Relaxed surfaces of HgLiB3Si3O12 (P-1)

Miller indices refer to the conventional cell with roughly a = 8.3 Å, b = 8.2 Å, c = 7.1 Å, alpha = 89.4°, beta = 98.5°, gamma = 119.7°. A slab's termination, or an adsorbate's site, needn't be the most stable one. Unless it was free, the lattice is the bulk crystal's, which may come from another functional.

A (1-10) slab with H2O added as an adsorbate (12 B, 2 H, 4 Hg, 4 Li, 49 O and 12 Si atoms), relaxed in r2SCAN with the first 24 atoms held:
83
Lattice="7.2083 0 0 0.9982 8.2775 0 0 0 29.4742" pbc="T T F"
O 6.335 1.629 5.9
Hg 0.302 0.048 6.321
O 2.539 6.794 6.467
Si 5.791 2.37 7.224
O 4.766 5.616 7.228
O 4.171 2.49 7.272
O 2.552 4.249 7.29
O 6.408 3.886 7.495
Si 3.159 5.758 7.505
B 5.987 5.196 7.644
B 3.083 3.11 7.81
O 6.868 6.063 8.257
O 6.483 1.529 8.434
O 2.431 2.589 8.924
O 2.899 6.066 9.094
Li 0.45 2.918 9.156
O 2.24 0.1 9.655
B 5.998 1.146 9.774
O 4.596 1.383 9.836
Si 6.589 6.663 9.77
O 5.016 6.795 9.91
B 3.633 7.031 9.919
Si 3.038 1.452 10
O 7.363 8.046 10.071
Li 1.905 5.189 10.574
O 6.75 2.072 10.686
O 7.219 5.52 10.771
O 3.106 6.715 11.395
O 2.598 1.945 11.481
O 2.948 4.257 11.995
Si 6.298 2.571 12.169
B 6.732 5.287 12.166
O 5.318 5.487 12.245
O 4.73 2.693 12.301
B 3.325 2.877 12.329
Hg 1.928 8.24 12.285
Si 3.772 5.59 12.453
O 7.095 3.922 12.572
O 7.428 6.242 13.057
O 6.861 1.373 13.194
O 2.852 2.618 13.771
O 3.283 6.014 13.936
O 2.613 0.063 14.385
Si 6.933 6.684 14.532
B 6.386 1.12 14.638
O 4.982 1.299 14.655
Hg 1.593 4.042 14.703
O 5.389 6.794 14.74
Si 3.414 1.414 14.783
B 3.973 6.983 14.817
O 7.762 8.02 14.982
O 7.108 2.06 15.488
O 7.607 5.568 15.601
O 3.479 6.768 16.218
O 2.957 1.891 16.27
Li 1.581 7.063 16.401
O 3.331 4.21 16.816
Si 6.659 2.55 16.967
B 7.038 5.241 17.049
O 5.665 5.454 17.026
O 5.097 2.604 17.123
B 3.69 2.843 17.158
Si 4.097 5.595 17.205
O 7.452 3.902 17.338
Li 2.133 0.921 17.75
O 7.743 6.215 17.91
O 7.256 1.413 18.053
O 3.186 2.483 18.511
O 3.779 6.036 18.729
B 6.552 0.97 19.156
O 3.427 0.031 19.283
Si 7.408 6.586 19.454
Si 3.875 1.547 19.663
O 5.505 1.653 19.695
B 4.479 6.862 19.685
O 7.985 8.082 19.715
O 5.893 6.426 19.91
Hg 2.292 3.913 20.527
O 1.311 5.754 20.458
H 2.173 6.321 20.63
O 3.658 6.666 20.919
O 3.225 2.191 21.017
H 3.837 7.301 21.615

A (1-10) slab with H2O added as an adsorbate (12 B, 2 H, 4 Hg, 4 Li, 49 O and 12 Si atoms), relaxed in r2SCAN with the first 24 atoms held:
83
Lattice="7.2083 0 0 0.9982 8.2775 0 0 0 29.4742" pbc="T T F"
O 6.335 1.629 5.9
Hg 0.302 0.048 6.321
O 2.539 6.794 6.467
Si 5.791 2.37 7.224
O 4.766 5.616 7.228
O 4.171 2.49 7.272
O 2.552 4.249 7.29
O 6.408 3.886 7.495
Si 3.159 5.758 7.505
B 5.987 5.196 7.644
B 3.083 3.11 7.81
O 6.868 6.063 8.257
O 6.483 1.529 8.434
O 2.431 2.589 8.924
O 2.899 6.066 9.094
Li 0.45 2.918 9.156
O 2.24 0.1 9.655
B 5.998 1.146 9.774
O 4.596 1.383 9.836
Si 6.589 6.663 9.77
O 5.016 6.795 9.91
B 3.633 7.031 9.919
Si 3.038 1.452 10
O 7.363 8.046 10.071
Li 1.905 5.189 10.573
O 6.75 2.072 10.687
O 7.219 5.521 10.772
O 3.107 6.717 11.395
O 2.599 1.946 11.481
O 2.95 4.258 11.994
Si 6.3 2.569 12.171
B 6.733 5.288 12.167
O 5.32 5.485 12.248
O 4.732 2.692 12.3
B 3.327 2.878 12.328
Hg 1.934 8.243 12.293
Si 3.774 5.592 12.453
O 7.097 3.922 12.572
O 7.429 6.241 13.06
O 6.866 1.377 13.201
O 2.855 2.623 13.77
O 3.283 6.022 13.934
O 2.618 0.07 14.388
Si 6.936 6.682 14.536
B 6.389 1.12 14.646
O 4.986 1.304 14.662
Hg 1.581 4.039 14.693
O 5.39 6.794 14.742
Si 3.418 1.422 14.784
B 3.975 6.987 14.817
O 7.764 8.018 14.985
O 7.112 2.052 15.502
O 7.606 5.563 15.602
O 3.483 6.773 16.216
O 2.959 1.91 16.266
Li 1.578 7.064 16.417
O 3.337 4.225 16.819
Si 6.661 2.546 16.98
O 5.673 5.456 17.043
O 5.1 2.611 17.13
B 7.051 5.241 17.065
B 3.695 2.858 17.157
Si 4.105 5.603 17.198
O 7.458 3.897 17.345
Li 2.092 0.991 17.741
O 7.756 6.213 17.912
O 7.249 1.405 18.07
O 3.193 2.507 18.505
O 3.804 6.076 18.729
O 3.391 0.063 19.239
B 6.566 0.925 19.177
Si 7.475 6.524 19.493
B 4.582 6.933 19.545
Si 3.869 1.573 19.654
O 5.499 1.59 19.717
O 8.042 8.051 19.727
O 5.9 6.517 19.867
O 1.195 5.635 20.494
Hg 2.13 3.855 20.559
H 2.752 6.533 20.773
O 3.161 2.159 20.998
O 3.688 6.768 21.006
H 3.652 7.607 21.482

A (1-10) slab with NH3 added as an adsorbate (12 B, 3 H, 4 Hg, 4 Li, 1 N, 48 O and 12 Si atoms), relaxed in r2SCAN with the first 24 atoms held:
84
Lattice="7.2083 0 0 0.9982 8.2775 0 0 0 29.4742" pbc="T T F"
O 6.335 1.629 5.9
Hg 0.302 0.048 6.321
O 2.539 6.794 6.467
Si 5.791 2.37 7.224
O 4.766 5.616 7.228
O 4.171 2.49 7.272
O 2.552 4.249 7.29
O 6.408 3.886 7.495
Si 3.159 5.758 7.505
B 5.987 5.196 7.644
B 3.083 3.11 7.81
O 6.868 6.063 8.257
O 6.483 1.529 8.434
O 2.431 2.589 8.924
O 2.899 6.066 9.094
Li 0.45 2.918 9.156
O 2.24 0.1 9.655
B 5.998 1.146 9.774
O 4.596 1.383 9.836
Si 6.589 6.663 9.77
O 5.016 6.795 9.91
B 3.633 7.031 9.919
Si 3.038 1.452 10
O 7.363 8.046 10.071
Li 1.907 5.186 10.571
O 6.749 2.073 10.685
O 7.221 5.517 10.767
O 3.108 6.714 11.393
O 2.601 1.943 11.485
O 2.951 4.255 11.999
Si 6.3 2.567 12.169
B 6.736 5.285 12.162
O 5.323 5.482 12.242
O 4.733 2.69 12.306
B 3.33 2.874 12.333
Hg 1.939 8.24 12.294
Si 3.777 5.59 12.449
O 7.099 3.919 12.569
O 7.435 6.24 13.051
O 6.861 1.369 13.192
O 2.858 2.62 13.782
O 3.288 6.028 13.926
O 2.624 0.072 14.407
Si 6.946 6.68 14.528
B 6.391 1.118 14.64
O 4.988 1.302 14.67
Hg 1.579 4.034 14.685
O 5.4 6.787 14.734
Si 3.421 1.425 14.808
B 3.986 6.983 14.814
O 7.77 8.017 14.979
O 7.119 2.055 15.483
O 7.617 5.559 15.588
O 3.501 6.752 16.207
O 2.974 1.916 16.295
Li 1.606 7.085 16.411
O 3.361 4.222 16.898
Si 6.684 2.541 16.968
O 5.127 2.604 17.145
B 7.089 5.239 17.062
O 5.706 5.472 17.067
B 3.723 2.846 17.206
Si 4.132 5.605 17.204
O 7.483 3.89 17.322
Li 2.074 1.072 17.822
O 7.822 6.2 17.892
O 7.295 1.39 18.033
O 3.238 2.471 18.549
O 3.854 6.211 18.711
B 6.646 0.875 19.146
B 4.731 7.079 19.32
O 3.31 0.112 19.464
Si 7.562 6.507 19.482
O 5.558 1.497 19.689
O 5.952 6.669 19.746
O 8.175 8.024 19.692
Si 3.934 1.623 19.751
O 0.959 5.489 20.536
Hg 2.123 3.865 20.716
O 3.44 2.333 21.101
H 6.542 2.558 21.617
H 0.503 1.456 21.909
N 7.492 2.445 21.952
H 7.504 2.712 22.929

A (1-10) slab with NH3 added as an adsorbate (12 B, 3 H, 4 Hg, 4 Li, 1 N, 48 O and 12 Si atoms), relaxed in r2SCAN with the first 24 atoms held:
84
Lattice="7.2083 0 0 0.9982 8.2775 0 0 0 29.4742" pbc="T T F"
O 6.335 1.629 5.9
Hg 0.302 0.048 6.321
O 2.539 6.794 6.467
Si 5.791 2.37 7.224
O 4.766 5.616 7.228
O 4.171 2.49 7.272
O 2.552 4.249 7.29
O 6.408 3.886 7.495
Si 3.159 5.758 7.505
B 5.987 5.196 7.644
B 3.083 3.11 7.81
O 6.868 6.063 8.257
O 6.483 1.529 8.434
O 2.431 2.589 8.924
O 2.899 6.066 9.094
Li 0.45 2.918 9.156
O 2.24 0.1 9.655
B 5.998 1.146 9.774
O 4.596 1.383 9.836
Si 6.589 6.663 9.77
O 5.016 6.795 9.91
B 3.633 7.031 9.919
Si 3.038 1.452 10
O 7.363 8.046 10.071
Li 1.906 5.189 10.572
O 6.751 2.071 10.687
O 7.218 5.52 10.771
O 3.107 6.718 11.395
O 2.599 1.948 11.48
O 2.951 4.261 11.993
Si 6.301 2.569 12.17
B 6.732 5.288 12.167
O 5.319 5.485 12.249
O 4.733 2.693 12.297
B 3.328 2.88 12.326
Hg 1.933 8.243 12.29
Si 3.773 5.594 12.455
O 7.097 3.922 12.572
O 7.428 6.242 13.057
O 6.868 1.377 13.2
O 2.857 2.625 13.765
O 3.281 6.025 13.935
O 2.619 0.074 14.384
Si 6.933 6.68 14.533
B 6.392 1.117 14.645
O 4.989 1.304 14.66
Hg 1.582 4.038 14.69
O 5.389 6.795 14.742
Si 3.421 1.425 14.778
B 3.975 6.992 14.818
O 7.764 8.014 14.982
O 7.116 2.047 15.503
O 7.597 5.556 15.597
O 3.484 6.788 16.22
O 2.962 1.919 16.258
Li 1.576 7.057 16.412
O 3.344 4.238 16.793
Si 6.662 2.541 16.98
O 5.101 2.613 17.128
B 3.696 2.874 17.141
B 7.048 5.239 17.06
O 5.671 5.461 17.053
Si 4.102 5.615 17.205
O 7.456 3.893 17.345
Li 2.113 0.955 17.708
O 7.762 6.209 17.9
O 7.249 1.396 18.069
O 3.193 2.545 18.492
O 3.78 6.07 18.738
O 3.362 0.087 19.151
B 6.572 0.899 19.172
Si 7.458 6.511 19.477
Si 3.863 1.575 19.614
B 4.536 6.963 19.563
O 5.492 1.55 19.711
O 8.062 8.028 19.723
O 5.887 6.558 19.841
Hg 2.08 3.823 20.492
O 1.071 5.553 20.501
H 2.761 6.664 20.887
O 3.166 2.156 20.969
N 3.751 6.895 21.034
H 3.8 7.786 21.523
H 4.171 6.184 21.624

A (1-10) slab (12 B, 4 Hg, 4 Li, 48 O and 12 Si atoms), relaxed in r2SCAN with the first 24 atoms held:
80
Lattice="7.2083 0 0 0.9982 8.2775 0 0 0 29.4742" pbc="T T F"
O 6.335 1.629 5.9
Hg 0.302 0.048 6.321
O 2.539 6.794 6.467
Si 5.791 2.37 7.224
O 4.766 5.616 7.228
O 4.171 2.49 7.272
O 2.552 4.249 7.29
O 6.408 3.886 7.495
Si 3.159 5.758 7.505
B 5.987 5.196 7.644
B 3.083 3.11 7.81
O 6.868 6.063 8.257
O 6.483 1.529 8.434
O 2.431 2.589 8.924
O 2.899 6.066 9.094
Li 0.45 2.918 9.156
O 2.24 0.1 9.655
B 5.998 1.146 9.774
O 4.596 1.383 9.836
Si 6.589 6.663 9.77
O 5.016 6.795 9.91
B 3.633 7.031 9.919
Si 3.038 1.452 10
O 7.363 8.046 10.071
Li 1.907 5.187 10.571
O 6.75 2.072 10.686
O 7.22 5.517 10.767
O 3.108 6.715 11.393
O 2.601 1.944 11.484
O 2.952 4.256 11.997
Si 6.301 2.568 12.17
B 6.736 5.286 12.162
O 5.322 5.482 12.243
O 4.733 2.69 12.305
B 3.33 2.876 12.331
Hg 1.938 8.242 12.295
Si 3.777 5.591 12.449
O 7.099 3.92 12.57
O 7.434 6.243 13.049
O 6.865 1.374 13.198
O 2.858 2.622 13.78
O 3.287 6.029 13.927
O 2.625 0.074 14.403
Si 6.944 6.68 14.526
B 6.392 1.119 14.646
O 4.99 1.305 14.671
Hg 1.579 4.032 14.687
O 5.399 6.79 14.735
Si 3.422 1.427 14.805
B 3.985 6.986 14.813
O 7.769 8.016 14.979
O 7.121 2.049 15.495
O 7.611 5.556 15.585
O 3.499 6.757 16.208
O 2.971 1.921 16.289
Li 1.603 7.083 16.408
O 3.354 4.226 16.899
Si 6.682 2.543 16.978
O 5.124 2.614 17.137
B 7.083 5.241 17.059
O 5.699 5.473 17.067
B 3.722 2.848 17.199
Si 4.127 5.609 17.204
O 7.48 3.895 17.324
Li 2.06 1.083 17.814
O 7.815 6.206 17.884
O 7.288 1.406 18.056
O 3.237 2.467 18.54
O 3.846 6.209 18.716
B 6.633 0.887 19.169
B 4.728 7.075 19.329
O 3.311 0.108 19.478
Si 7.554 6.514 19.473
O 5.545 1.511 19.703
O 5.947 6.649 19.747
O 8.158 8.024 19.691
Si 3.925 1.625 19.751
O 0.97 5.481 20.512
Hg 2.204 3.945 20.655
O 3.376 2.363 21.074
